Relaxed crystal structures

CaZnHf2N4 (R-3m), relaxed in r2SCAN:
{"group": "R-3m", "cell": {"a": 3.21, "c": 32.868}, "sites": [["Ca", "3a", 0, 0, 0], ["Zn", "3b", 0, 0, 0.5], ["Hf", "6c", 0, 0, 0.4189], ["N", "6c", 0, 0, 0.1231], ["N", "6c", 0, 0, 0.2844]]}

CaZnHf2N4 (R3m), relaxed in r2SCAN:
{"group": "R3m", "cell": {"a": 3.267, "c": 32.668}, "sites": [["Ca", "3a", 0, 0, 0], ["Zn", "3a", 0, 0, 0.173], ["Hf", "3a", 0, 0, 0.4179], ["Hf", "3a", 0, 0, 0.579], ["N", "3a", 0, 0, 0.1153], ["N", "3a", 0, 0, 0.8736], ["N", "3a", 0, 0, 0.2792], ["N", "3a", 0, 0, 0.7112]]}

CaZnHf2N4 (P2/m), relaxed in r2SCAN:
{"group": "P2/m", "cell": {"a": 5.705, "b": 3.239, "c": 11.006, "beta": 99.01}, "sites": [["Ca", "1a", 0, 0, 0], ["Ca", "1e", 0.5, 0.5, 0], ["Zn", "2m", 0.7534, 0, 0.4707], ["Hf", "2m", 0.4051, 0, 0.2582], ["Hf", "2n", 0.9106, 0.5, 0.2576], ["N", "2m", 0.7102, 0, 0.1472], ["N", "2n", 0.2137, 0.5, 0.1477], ["N", "2m", 0.1029, 0, 0.3599], ["N", "2n", 0.6166, 0.5, 0.3653]]}

CaZnHf2N4 (Cmcm), relaxed in r2SCAN:
{"group": "Cmcm", "cell": {"a": 3.261, "b": 10.864, "c": 11.288}, "sites": [["Ca", "4c", 0, 0.1016, 0.25], ["Zn", "4c", 0, 0.8375, 0.25], ["Hf", "8f", 0, 0.3669, 0.0507], ["N", "8f", 0, 0.2608, 0.6049], ["N", "4c", 0, 0.4402, 0.25], ["N", "4a", 0, 0, 0]]}

CaZnHf2N4 (P-3m1), relaxed in r2SCAN:
{"group": "P-3m1", "cell": {"a": 3.3, "c": 11.34}, "sites": [["Ca", "1a", 0, 0, 0], ["Zn", "1b", 0, 0, 0.5], ["Hf", "2d", "2/3", "1/3", 0.2467], ["N", "2d", "1/3", "2/3", 0.1411], ["N", "2c", 0, 0, 0.3411]]}

CaZnHf2N4 (C2/m), relaxed in r2SCAN:
{"group": "C2/m", "cell": {"a": 5.637, "b": 3.3, "c": 11.128, "beta": 100.27}, "sites": [["Ca", "2a", 0, 0, 0], ["Zn", "2c", 0, 0, 0.5], ["Hf", "4i", 0.4247, 0, 0.2557], ["N", "4i", 0.1311, 0, 0.3579], ["N", "4i", 0.2818, 0, 0.8537]]}

CaZnHf2N4 (P63mc), relaxed in r2SCAN:
{"group": "P6_3mc", "cell": {"a": 3.269, "c": 21.77}, "sites": [["Ca", "2b", "1/3", "2/3", 0], ["Zn", "2b", "1/3", "2/3", 0.2596], ["Hf", "2b", "1/3", "2/3", 0.6269], ["Hf", "2a", 0, 0, 0.3684], ["N", "2a", 0, 0, 0.0667], ["N", "2b", "1/3", "2/3", 0.1729], ["N", "2b", "1/3", "2/3", 0.8103], ["N", "2b", "1/3", "2/3", 0.4187]]}

CaZnHf2N4 (P3m1), relaxed in r2SCAN:
{"group": "P3m1", "cell": {"a": 3.262, "c": 97.827}, "sites": [["Ca", "1a", 0, 0, 0], ["N", "1b", "1/3", "2/3", 0.0155], ["Hf", "1c", "2/3", "1/3", 0.0281], ["N", "1a", 0, 0, 0.04], ["Ca", "1b", "1/3", "2/3", 0.0568], ["N", "1c", "2/3", "1/3", 0.0728], ["Hf", "1a", 0, 0, 0.0853], ["N", "1b", "1/3", "2/3", 0.0972], ["Ca", "1c", "2/3", "1/3", 0.1139], ["N", "1a", 0, 0, 0.13], ["Hf", "1b", "1/3", "2/3", 0.1424], ["N", "1c", "2/3", "1/3", 0.1544], ["Ca", "1a", 0, 0, 0.1711], ["N", "1b", "1/3", "2/3", 0.1872], ["Hf", "1c", "2/3", "1/3", 0.1996], ["N", "1a", 0, 0, 0.2116], ["Ca", "1b", "1/3", "2/3", 0.2283], ["N", "1c", "2/3", "1/3", 0.2444], ["Hf", "1a", 0, 0, 0.2568], ["N", "1b", "1/3", "2/3", 0.2688], ["Ca", "1c", "2/3", "1/3", 0.2855], ["N", "1a", 0, 0, 0.3016], ["Hf", "1b", "1/3", "2/3", 0.314], ["N", "1c", "2/3", "1/3", 0.326], ["Ca", "1a", 0, 0, 0.3427], ["N", "1b", "1/3", "2/3", 0.3588], ["Hf", "1c", "2/3", "1/3", 0.3712], ["N", "1a", 0, 0, 0.3831], ["Ca", "1b", "1/3", "2/3", 0.3999], ["N", "1c", "2/3", "1/3", 0.4159], ["Hf", "1a", 0, 0, 0.4284], ["N", "1b", "1/3", "2/3", 0.4403], ["Ca", "1c", "2/3", "1/3", 0.4573], ["N", "1a", 0, 0, 0.4729], ["Hf", "1b", "1/3", "2/3", 0.4862], ["N", "1c", "2/3", "1/3", 0.4965], ["Zn", "1c", "2/3", "1/3", 0.516], ["N", "1a", 0, 0, 0.5268], ["Hf", "1b", "1/3", "2/3", 0.5403], ["N", "1c", "2/3", "1/3", 0.5504], ["Zn", "1c", "2/3", "1/3", 0.57], ["N", "1a", 0, 0, 0.5807], ["Hf", "1b", "1/3", "2/3", 0.5942], ["N", "1c", "2/3", "1/3", 0.6043], ["Zn", "1c", "2/3", "1/3", 0.6239], ["N", "1a", 0, 0, 0.6346], ["Hf", "1b", "1/3", "2/3", 0.6481], ["N", "1c", "2/3", "1/3", 0.6582], ["Zn", "1c", "2/3", "1/3", 0.6778], ["N", "1a", 0, 0, 0.6885], ["Hf", "1b", "1/3", "2/3", 0.702], ["N", "1c", "2/3", "1/3", 0.7121], ["Zn", "1c", "2/3", "1/3", 0.7317], ["N", "1a", 0, 0, 0.7424], ["Hf", "1b", "1/3", "2/3", 0.7559], ["N", "1c", "2/3", "1/3", 0.7659], ["Zn", "1c", "2/3", "1/3", 0.7855], ["N", "1a", 0, 0, 0.7963], ["Hf", "1b", "1/3", "2/3", 0.8098], ["N", "1c", "2/3", "1/3", 0.8198], ["Zn", "1c", "2/3", "1/3", 0.8394], ["N", "1a", 0, 0, 0.8501], ["Hf", "1b", "1/3", "2/3", 0.8637], ["N", "1c", "2/3", "1/3", 0.8737], ["Zn", "1c", "2/3", "1/3", 0.8933], ["N", "1a", 0, 0, 0.904], ["Hf", "1b", "1/3", "2/3", 0.9176], ["N", "1c", "2/3", "1/3", 0.9276], ["Zn", "1c", "2/3", "1/3", 0.9472], ["N", "1a", 0, 0, 0.9579], ["Hf", "1b", "1/3", "2/3", 0.9712], ["N", "1c", "2/3", "1/3", 0.9825]]}

CaZnHf2N4 (R3m), relaxed in r2SCAN:
{"group": "R3m", "cell": {"a": 3.266, "c": 65.345}, "sites": [["Ca", "3a", 0, 0, 0], ["N", "3a", "1/3", "2/3", 0.0223], ["Hf", "3a", "2/3", "1/3", 0.0421], ["N", "3a", 0, 0, 0.0588], ["Ca", "3a", "1/3", "2/3", 0.0858], ["N", "3a", "2/3", "1/3", 0.1081], ["Hf", "3a", 0, 0, 0.1281], ["N", "3a", "1/3", "2/3", 0.1435], ["Zn", "3a", "1/3", "2/3", 0.1723], ["N", "3a", "2/3", "1/3", 0.1893], ["Hf", "3a", 0, 0, 0.2088], ["N", "3a", "1/3", "2/3", 0.2243], ["Zn", "3a", "1/3", "2/3", 0.2532], ["N", "3a", "2/3", "1/3", 0.2701], ["Hf", "3a", 0, 0, 0.2895], ["N", "3a", "1/3", "2/3", 0.3063]]}

CaZnHf2N4 (P2/m), relaxed in r2SCAN:
{"group": "P2/m", "cell": {"a": 17.074, "b": 3.252, "c": 11.014, "beta": 99.36}, "sites": [["Ca", "1a", 0, 0, 0], ["Ca", "2n", 0.1664, 0.5, 0.0109], ["Ca", "2m", 0.3336, 0, 0.0121], ["Ca", "1e", 0.5, 0.5, 0], ["Zn", "2m", 0.9222, 0, 0.464], ["Zn", "2n", 0.7664, 0.5, 0.4616], ["Zn", "2m", 0.6014, 0, 0.464], ["Hf", "2m", 0.1394, 0, 0.2685], ["Hf", "2m", 0.4694, 0, 0.2651], ["Hf", "2m", 0.8034, 0, 0.2437], ["Hf", "2n", 0.3044, 0.5, 0.2714], ["Hf", "2n", 0.6361, 0.5, 0.2475], ["Hf", "2n", 0.9733, 0.5, 0.2545], ["N", "2m", 0.2358, 0, 0.1531], ["N", "2m", 0.5745, 0, 0.1427], ["N", "2m", 0.9031, 0, 0.1452], ["N", "2n", 0.0685, 0.5, 0.1502], ["N", "2n", 0.4063, 0.5, 0.1519], ["N", "2n", 0.7397, 0.5, 0.141], ["N", "2m", 0.0314, 0, 0.3638], ["N", "2m", 0.3723, 0, 0.3608], ["N", "2m", 0.7065, 0, 0.3632], ["N", "2n", 0.2029, 0.5, 0.363], ["N", "2n", 0.5452, 0.5, 0.3616], ["N", "2n", 0.8682, 0.5, 0.3661]]}

CaZnHf2N4 (Pm), relaxed in r2SCAN:
{"group": "Pm", "cell": {"a": 5.605, "b": 3.251, "c": 5.751, "beta": 108.62}, "sites": [["Ca", "1a", 0, 0, 0], ["Zn", "1b", 0.517, 0.5, 0.0703], ["Hf", "1a", 0.4943, 0, 0.519], ["Hf", "1b", -0.0042, 0.5, 0.501], ["N", "1a", 0.7404, 0, 0.266], ["N", "1b", 0.2609, 0.5, 0.2804], ["N", "1a", 0.2194, 0, 0.7024], ["N", "1b", 0.7347, 0.5, 0.711]]}

CaZnHf2N4 (P2/m), relaxed in r2SCAN:
{"group": "P2/m", "cell": {"a": 28.417, "b": 3.257, "c": 11.029, "beta": 99.59}, "sites": [["Ca", "1a", 0, 0, 0], ["Ca", "2n", 0.1, 0.5, 0.0125], ["Ca", "2m", 0.2003, 0, 0.0179], ["Ca", "2n", 0.3002, 0.5, 0.0182], ["Ca", "2m", 0.4001, 0, 0.0143], ["Ca", "1e", 0.5, 0.5, 0], ["Zn", "2m", 0.9533, 0, 0.4637], ["Zn", "2n", 0.8598, 0.5, 0.4608], ["Zn", "2m", 0.7626, 0, 0.4589], ["Zn", "2n", 0.6636, 0.5, 0.4589], ["Zn", "2m", 0.5618, 0, 0.4637], ["Hf", "2m", 0.0846, 0, 0.269], ["Hf", "2n", 0.184, 0.5, 0.2738], ["Hf", "2m", 0.2835, 0, 0.2746], ["Hf", "2n", 0.383, 0.5, 0.2735], ["Hf", "2m", 0.4823, 0, 0.265], ["Hf", "2n", 0.5826, 0.5, 0.246], ["Hf", "2m", 0.6824, 0, 0.2422], ["Hf", "2n", 0.7821, 0.5, 0.2427], ["Hf", "2m", 0.8825, 0, 0.2426], ["Hf", "2n", 0.9846, 0.5, 0.2545], ["N", "2n", 0.0406, 0.5, 0.1502], ["N", "2m", 0.1407, 0, 0.1544], ["N", "2n", 0.2417, 0.5, 0.1553], ["N", "2m", 0.343, 0, 0.1547], ["N", "2n", 0.4453, 0.5, 0.1526], ["N", "2m", 0.546, 0, 0.1421], ["N", "2n", 0.6453, 0.5, 0.1389], ["N", "2m", 0.744, 0, 0.1397], ["N", "2n", 0.8427, 0.5, 0.1409], ["N", "2m", 0.9411, 0, 0.1447], ["N", "2m", 0.0182, 0, 0.3643], ["N", "2n", 0.1213, 0.5, 0.3646], ["N", "2m", 0.2225, 0, 0.3663], ["N", "2n", 0.3235, 0.5, 0.366], ["N", "2m", 0.4249, 0, 0.3615], ["N", "2n", 0.5292, 0.5, 0.3612], ["N", "2m", 0.6269, 0, 0.3601], ["N", "2n", 0.7247, 0.5, 0.3592], ["N", "2m", 0.8225, 0, 0.3607], ["N", "2n", 0.92, 0.5, 0.3653]]}

CaZnHf2N4 (Cm), relaxed in r2SCAN:
{"group": "Cm", "cell": {"a": 21.321, "b": 3.26, "c": 5.767, "beta": 95.83}, "sites": [["Ca", "2a", 0, 0, 0], ["Ca", "2a", 0.3739, 0, 0.7993], ["Zn", "2a", 0.1088, 0, 0.7105], ["Zn", "2a", 0.6063, 0, 0.1951], ["Hf", "2a", 0.2438, 0, 0.0784], ["Hf", "2a", 0.5031, 0, 0.5058], ["Hf", "2a", 0.7427, 0, 0.5746], ["Hf", "2a", 0.8746, 0, 0.2984], ["N", "2a", 0.0601, 0, 0.3653], ["N", "2a", 0.201, 0, 0.7309], ["N", "2a", 0.3095, 0, 0.4327], ["N", "2a", 0.4306, 0, 0.1849], ["N", "2a", 0.5629, 0, 0.8399], ["N", "2a", 0.698, 0, 0.238], ["N", "2a", 0.8079, 0, 0.9671], ["N", "2a", 0.9409, 0, 0.6148]]}

CaZnHf2N4 (Cm), relaxed in r2SCAN:
{"group": "Cm", "cell": {"a": 42.551, "b": 3.259, "c": 5.766, "beta": 88.11}, "sites": [["Ca", "2a", 0, 0, 0], ["Ca", "2a", 0.3098, 0, 0.5838], ["Ca", "2a", 0.8733, 0, 0.7225], ["Ca", "2a", 0.437, 0, 0.8616], ["Zn", "2a", 0.0543, 0, 0.6573], ["Zn", "2a", 0.5533, 0, 0.1398], ["Zn", "2a", 0.1771, 0, 0.6194], ["Zn", "2a", 0.6768, 0, 0.121], ["Hf", "2a", 0.5018, 0, 0.5033], ["Hf", "2a", 0.1218, 0, 0.9569], ["Hf", "2a", 0.6216, 0, 0.4565], ["Hf", "2a", 0.245, 0, 0.9281], ["Hf", "2a", 0.7444, 0, 0.4255], ["Hf", "2a", 0.8102, 0, 0.083], ["Hf", "2a", 0.374, 0, 0.2261], ["Hf", "2a", 0.9378, 0, 0.3632], ["N", "2a", 0.0301, 0, 0.3353], ["N", "2a", 0.5313, 0, 0.808], ["N", "2a", 0.1, 0, 0.6348], ["N", "2a", 0.5993, 0, 0.134], ["N", "2a", 0.1535, 0, 0.292], ["N", "2a", 0.6538, 0, 0.7922], ["N", "2a", 0.2231, 0, 0.6015], ["N", "2a", 0.7224, 0, 0.1108], ["N", "2a", 0.2778, 0, 0.2488], ["N", "2a", 0.7767, 0, 0.7839], ["N", "2a", 0.3383, 0, 0.939], ["N", "2a", 0.8427, 0, 0.3693], ["N", "2a", 0.9028, 0, 0.0725], ["N", "2a", 0.4058, 0, 0.5129], ["N", "2a", 0.4658, 0, 0.2155], ["N", "2a", 0.9703, 0, 0.6455]]}
